Relaxed surfaces of EuCuO2 (R-3m)

Miller indices refer to the conventional cell with roughly a = 3.6 Å, c = 17.1 Å. A slab's termination, or an adsorbate's site, needn't be the most stable one. Unless it was free, the lattice is the bulk crystal's, which may come from another functional.

A (01-12) slab (4 Cu, 4 Eu and 8 O atoms, net moment 24 μB), relaxed in r2SCAN:
16
Lattice="3.667 0 0 0 6.0071 0 0 0 25.6362" pbc="T T F"
O 0 0.175 7.885
Eu 1.834 4.977 8.431
Cu 0 1.849 8.453
O 0 3.561 8.949
O 1.834 5.084 10.702
Eu 0 3.731 11.322
Cu 1.834 0.75 11.352
O 1.834 2.424 11.979
O 0 3.994 13.657
Eu 1.834 2.687 14.315
Cu 0 5.668 14.285
O 0 1.334 14.934
O 1.834 2.857 16.687
Eu 0 1.441 17.205
Cu 1.834 4.569 17.183
O 1.834 0.236 17.751

A (11-20) slab (6 Cu, 6 Eu and 12 O atoms, net moment 36 μB), relaxed in r2SCAN:
24
Lattice="6.0071 0 0 -2.2385 5.9439 0 0 0 24.6275" pbc="T T F"
O 0.308 2.18 7.83
O 3.461 3.764 7.83
Eu 0 0 7.885
Cu 1.884 2.972 7.918
Eu -1.119 2.972 9.486
Cu 3.004 0 9.611
O 4.673 0.62 9.578
O -0.905 5.324 9.578
Eu 0 0 11.446
O 0.208 2.343 11.371
Cu 1.884 2.972 11.357
O 3.561 3.601 11.371
Eu -1.119 2.972 13.181
Cu 3.004 0 13.271
O 4.68 0.629 13.256
O -0.911 5.315 13.256
O 0.215 2.352 15.05
Cu 1.884 2.972 15.017
O 3.554 3.592 15.05
Eu 0 0 15.141
Cu 3.004 0 16.71
Eu -1.119 2.972 16.743
O 4.58 0.792 16.797
O -0.811 5.152 16.797

A (01-18) slab (6 Cu, 6 Eu and 12 O atoms, net moment 36 μB), relaxed in r2SCAN:
24
Lattice="3.667 0 0 0 10.1646 0 0 0 24.775" pbc="T T F"
O 0 5.809 7.869
Eu 1.834 7.098 8.226
O 0 8.586 8.351
Cu 1.834 1.015 8.838
O 1.834 2.77 9.4
Eu 0 4.308 9.549
Cu 0 9.716 9.696
O 1.834 5.708 10.075
O 0 0.465 11.25
Cu 1.834 6.654 11.599
Eu 1.834 1.935 11.655
O 0 3.371 11.766
O 1.834 7.765 13.009
Eu 0 9.2 13.12
Cu 0 4.482 13.176
O 1.834 0.507 13.525
O 0 5.428 14.7
Cu 1.834 1.419 15.079
Eu 1.834 6.828 15.226
O 0 8.366 15.375
Cu 0 10.121 15.937
O 1.834 2.549 16.424
Eu 0 4.038 16.549
O 1.834 5.327 16.906
